Relaxed structures: Imma MgB7(011) on I-42d CuInSe2(101)

1 cell of MgB7(011) on 1 of CuInSe2(101), with [100] along [010]; the film is strained by −1.6% and −2.8% in the plane and +1.0% along its normal. The learned potential PET-MAD placed the film on the substrate, for up to three pairs of terminations. DFT then relaxed up to 6 Å on each side of the interface, with the rest of the substrate held and the rest of the film rigid, and the same atoms of each slab alone.

The interface (84 B, 10 Cu, 10 In, 12 Mg and 20 Se atoms), relaxed in r2SCAN+rVV10:
136
Lattice="5.7861 0 0 2.893 6.4874 0 0 0 57.6" pbc="T T F"
Se 7.171 5.8 6.75
Se 4.601 3.359 7.918
In 3.33 1.174 8.126
In 2.916 5.156 8.692
Se 1.32 0.78 9.653
Cu 5.642 2.715 9.975
Se 7.078 4.567 10.688
Cu 2.911 0.029 11.317
Se 4.328 1.921 11.844
In 2.893 3.944 12.639
Se 4.514 5.888 13.286
In 5.786 1.345 13.934
Se 7.233 3.368 14.737
Cu 5.786 5.234 15.228
Se 4.165 0.691 15.876
Cu 2.893 2.635 16.523
Se 4.34 4.502 17.014
In 5.786 0.037 17.818
Se 1.621 1.981 18.465
In 5.786 3.926 19.112
Se 7.233 5.948 19.916
Cu 2.893 1.327 20.407
Se 4.165 3.271 21.054
Cu 2.893 5.216 21.702
Se 1.446 0.595 22.193
In 5.786 2.617 22.997
Se 7.407 4.561 23.644
In 2.893 0.018 24.291
Se 4.34 2.041 25.095
Cu 2.893 3.907 25.586
Se 4.165 5.852 26.233
Cu 5.709 1.25 26.963
Se 1.462 3.09 27.33
In 5.923 5.21 28.029
Se 4.532 0.618 29.035
In 2.846 2.583 29.497
Se 4.248 4.733 29.946
Cu 8.144 5.836 31.089
Se 1.224 1.916 31.452
Cu 5.186 4.58 32.071
B 3.208 5.18 32.945
B 7.201 5.197 32.858
B 3.712 3.369 33.044
B 6.692 3.441 32.977
Mg 4.789 1.084 33.128
B 2.413 2.299 33.158
B 5.216 3.311 33.814
B 2.311 4.008 33.831
B 4.31 5.975 34.051
B 6.121 5.96 34.065
B 2.328 0.988 34.296
B 5.23 4.719 34.907
B 0.902 0.591 35.303
B 3.746 0.587 35.326
B 5.22 1.372 35.447
Mg 6.686 2.938 35.385
Mg 3.795 2.984 35.467
B 2.321 4.49 35.658
B 3.778 5.368 35.7
B 6.66 5.365 35.716
B 2.327 1.283 36.123
B 5.222 4.992 36.723
B 1.416 0.013 36.964
B 3.234 0.012 36.974
B 2.321 2.813 37.029
B 5.221 2.034 37.092
B 5.218 3.681 37.819
B 3.773 2.628 37.941
B 6.662 2.628 37.941
Mg 2.325 4.92 37.942
B 4.305 0.875 38.093
B 6.132 0.876 38.093
B 4.305 3.536 39.365
B 6.132 3.536 39.365
B 0.877 1.784 39.517
B 3.773 1.784 39.517
Mg 5.219 5.978 39.518
B 5.218 0.73 39.639
B 2.325 1.613 40.401
B 5.218 2.398 40.388
B 3.232 4.378 40.497
B 7.203 4.378 40.498
B 8.111 5.887 40.739
B 2.325 3.113 41.348
B 3.761 5.501 41.749
B 6.675 5.501 41.749
B 5.218 6.36 41.805
Mg 0.878 1.404 41.957
Mg 3.772 1.404 41.957
B 5.218 2.936 42.109
B 3.761 3.793 42.164
B 6.675 3.793 42.165
B 8.111 6.182 42.565
B 2.325 3.408 43.173
B 3.233 4.918 43.416
B 7.204 4.918 43.416
B 2.325 0.409 43.526
B 5.218 1.196 43.513
B 2.325 2.078 44.274
B 0.88 1.024 44.397
B 3.769 1.024 44.396
Mg 5.218 3.317 44.397
B 4.305 5.759 44.549
B 6.132 5.759 44.549
B 1.412 1.933 45.82
B 3.239 1.933 45.82
B 0.88 0.18 45.973
B 3.77 0.18 45.973
Mg 2.326 4.375 45.974
B 5.218 5.614 46.094
B 2.325 0.78 46.816
B 4.32 2.804 46.93
B 6.119 2.804 46.931
B 8.111 6.439 46.917
B 5.219 4.322 47.209
B 5.22 1.522 47.769
B 3.78 3.942 48.208
B 6.657 3.942 48.209
B 2.326 4.84 48.163
B 2.326 1.53 48.365
B 3.81 2.231 48.579
B 6.63 2.232 48.582
Mg 3.807 6.363 48.555
Mg 6.628 6.362 48.555
B 5.219 4.557 49.05
B 5.218 1.785 49.624
B 4.322 3.302 49.874
B 6.117 3.3 49.876
B 8.112 5.242 49.934
B 5.217 5.833 50.397
B 5.215 0.375 50.597
Mg 2.338 1.836 50.72
B 3.169 4.096 50.902
B 7.273 4.093 50.9
B 3.648 5.86 50.871
B 6.787 5.86 50.873

The strained slab of Imma MgB7(011) alone (84 B and 12 Mg atoms), relaxed in r2SCAN+rVV10:
96
Lattice="5.7861 0 0 2.893 6.4874 0 0 0 32" pbc="T T F"
B 3.622 3.494 7.011
B 6.81 3.499 7.011
B 3.154 5.267 7.019
B 7.282 5.267 7.016
Mg 5.219 0.981 7.199
B 2.323 2.465 7.387
B 5.216 3.486 7.445
B 2.325 4.116 8.014
B 4.319 6.018 8.061
B 6.116 6.019 8.061
B 2.324 1.039 8.347
B 5.218 4.759 8.871
B 0.915 0.588 9.365
B 3.734 0.589 9.364
Mg 3.789 2.934 9.37
Mg 6.645 2.935 9.37
B 5.217 1.315 9.562
B 3.774 5.354 9.737
B 6.661 5.355 9.737
B 2.324 4.469 9.785
B 2.324 1.285 10.187
B 5.218 4.982 10.752
B 1.424 0.008 11.014
B 3.225 0.008 11.014
B 2.324 2.836 11.046
B 5.217 2.042 11.141
B 5.217 3.683 11.862
B 3.772 2.629 11.984
B 6.662 2.629 11.984
Mg 2.324 4.922 11.985
B 4.304 0.876 12.136
B 6.131 0.877 12.136
B 4.304 3.537 13.408
B 6.131 3.537 13.408
B 0.876 1.785 13.56
B 3.773 1.785 13.56
Mg 5.218 5.98 13.562
B 5.217 0.732 13.682
B 2.324 1.614 14.444
B 5.217 2.399 14.431
B 3.232 4.379 14.54
B 7.202 4.379 14.541
B 8.11 5.889 14.782
B 2.324 3.114 15.392
B 3.76 5.502 15.792
B 6.674 5.503 15.792
B 5.217 6.361 15.849
Mg 0.878 1.405 16
Mg 3.771 1.405 16
B 5.217 2.937 16.152
B 3.76 3.795 16.208
B 6.674 3.795 16.208
B 8.11 6.183 16.608
B 2.324 3.409 17.216
B 3.232 4.919 17.459
B 7.203 4.919 17.459
B 2.324 0.411 17.569
B 5.217 1.197 17.556
B 2.324 2.079 18.318
B 0.879 1.025 18.44
B 3.769 1.025 18.44
Mg 5.217 3.318 18.44
B 4.304 5.76 18.592
B 6.131 5.761 18.592
B 1.411 1.934 19.863
B 3.238 1.934 19.863
B 0.88 0.181 20.016
B 3.769 0.181 20.016
Mg 2.325 4.376 20.017
B 5.217 5.615 20.137
B 2.325 0.781 20.859
B 4.319 2.805 20.973
B 6.119 2.805 20.974
B 8.11 6.44 20.96
B 5.218 4.323 21.253
B 5.219 1.524 21.813
B 2.325 4.841 22.206
B 3.779 3.943 22.251
B 6.656 3.943 22.253
B 2.325 1.531 22.408
B 3.809 2.232 22.622
B 6.629 2.233 22.625
Mg 3.806 6.364 22.598
Mg 6.627 6.363 22.598
B 5.218 4.558 23.093
B 5.217 1.786 23.667
B 4.321 3.303 23.917
B 6.116 3.301 23.919
B 8.111 5.244 23.977
B 5.216 5.834 24.44
B 5.214 0.376 24.641
Mg 2.337 1.837 24.763
B 3.168 4.098 24.945
B 7.272 4.094 24.943
B 3.648 5.861 24.914
B 6.786 5.861 24.916

The interface (84 B, 10 Cu, 10 In, 12 Mg and 20 Se atoms), relaxed in r2SCAN+rVV10:
136
Lattice="5.7861 0 0 2.893 6.4874 0 0 0 57.6" pbc="T T F"
Se 1.609 2.059 6.672
Cu 5.787 0.679 7.445
Cu 6.081 3.376 8.04
Se 7.09 5.729 8.219
In 2.775 1.387 8.863
Se 4.431 3.284 9.678
In 2.871 5.309 10.267
Se 1.455 0.802 11.069
Cu 5.786 2.654 11.561
Se 7.058 4.598 12.209
Cu 2.893 0.055 12.856
Se 4.34 1.922 13.347
In 2.893 3.944 14.151
Se 4.514 5.888 14.798
In 5.786 1.345 15.446
Se 7.233 3.368 16.249
Cu 5.786 5.234 16.74
Se 4.165 0.691 17.388
Cu 2.893 2.635 18.035
Se 4.34 4.502 18.526
In 5.786 0.037 19.33
Se 1.621 1.981 19.977
In 5.786 3.926 20.624
Se 7.233 5.948 21.428
Cu 2.893 1.327 21.919
Se 4.165 3.271 22.567
Cu 2.893 5.216 23.214
Se 1.446 0.595 23.705
In 5.786 2.617 24.509
Se 7.407 4.561 25.156
In 2.893 0.018 25.803
Se 4.347 2.02 26.584
Cu 2.994 3.954 27.066
Se 4.286 5.836 27.828
Cu 5.763 1.228 28.354
Se 1.449 3.099 28.709
In 6.117 5.197 29.712
Se 4.512 0.839 30.377
In 2.387 2.375 31.023
Se 4.042 4.547 31.189
Mg 5.197 0.983 33.114
B 4.138 3.371 33.081
B 7.101 3.418 33.11
B 7.586 5.126 33.089
B 3.533 5.26 33.053
B 2.716 2.34 33.312
B 5.612 3.191 33.869
B 2.751 3.956 33.936
B 6.46 5.93 34.122
B 4.68 5.951 34.12
B 2.701 0.961 34.354
B 5.594 4.675 34.935
B 1.274 0.559 35.373
B 4.13 0.554 35.378
B 5.598 1.39 35.422
Mg 4.182 2.947 35.541
Mg 7.068 2.909 35.465
B 2.709 4.473 35.698
B 4.162 5.338 35.766
B 7.026 5.33 35.76
B 2.709 1.238 36.185
B 5.603 4.946 36.778
B 4.694 6.455 37.025
B 6.51 6.454 37.028
B 5.603 1.975 37.13
B 2.704 2.755 37.101
B 5.601 3.635 37.872
B 1.259 2.581 37.994
B 4.156 2.581 37.994
Mg 2.707 4.874 37.995
B 0.729 0.829 38.146
B 4.688 0.829 38.147
B 4.688 3.489 39.418
B 6.514 3.489 39.418
B 1.259 1.737 39.571
B 4.156 1.737 39.571
Mg 5.602 5.932 39.572
B 5.601 0.684 39.692
B 5.601 2.352 40.441
B 2.708 1.566 40.454
B 3.615 4.331 40.55
B 7.586 4.331 40.551
B 2.708 5.841 40.792
B 2.708 3.067 41.402
B 4.144 5.455 41.802
B 7.058 5.455 41.802
B 5.601 6.313 41.859
Mg 1.261 1.357 42.01
Mg 4.154 1.357 42.01
B 5.601 2.889 42.162
B 4.144 3.747 42.218
B 7.058 3.747 42.218
B 8.494 6.135 42.618
B 2.708 3.361 43.227
B 3.615 4.871 43.469
B 7.586 4.871 43.469
B 2.708 0.363 43.579
B 5.601 1.149 43.566
B 2.708 2.031 44.328
B 1.263 0.977 44.45
B 4.152 0.977 44.45
Mg 5.6 3.27 44.45
B 4.687 5.713 44.602
B 6.514 5.713 44.602
B 1.794 1.886 45.873
B 3.621 1.886 45.873
B 1.263 0.134 46.026
B 4.152 0.134 46.026
Mg 2.709 4.328 46.027
B 5.601 5.568 46.147
B 2.708 0.733 46.869
B 4.702 2.757 46.983
B 6.502 2.757 46.984
B 8.493 6.392 46.97
B 5.602 4.276 47.263
B 5.602 1.476 47.823
B 2.708 4.793 48.216
B 4.163 3.895 48.261
B 7.04 3.896 48.263
B 2.709 1.483 48.418
B 1.227 2.185 48.635
B 4.192 2.184 48.633
Mg 4.189 6.316 48.608
Mg 7.011 6.315 48.608
B 5.602 4.51 49.103
B 5.601 1.739 49.677
B 4.704 3.255 49.928
B 6.499 3.253 49.929
B 2.709 5.196 49.987
B 5.599 5.786 50.45
B 5.598 0.329 50.651
Mg 2.72 1.789 50.773
B 4.031 5.813 50.924
B 7.17 5.813 50.926
B 1.869 4.046 50.953
B 3.552 4.05 50.956
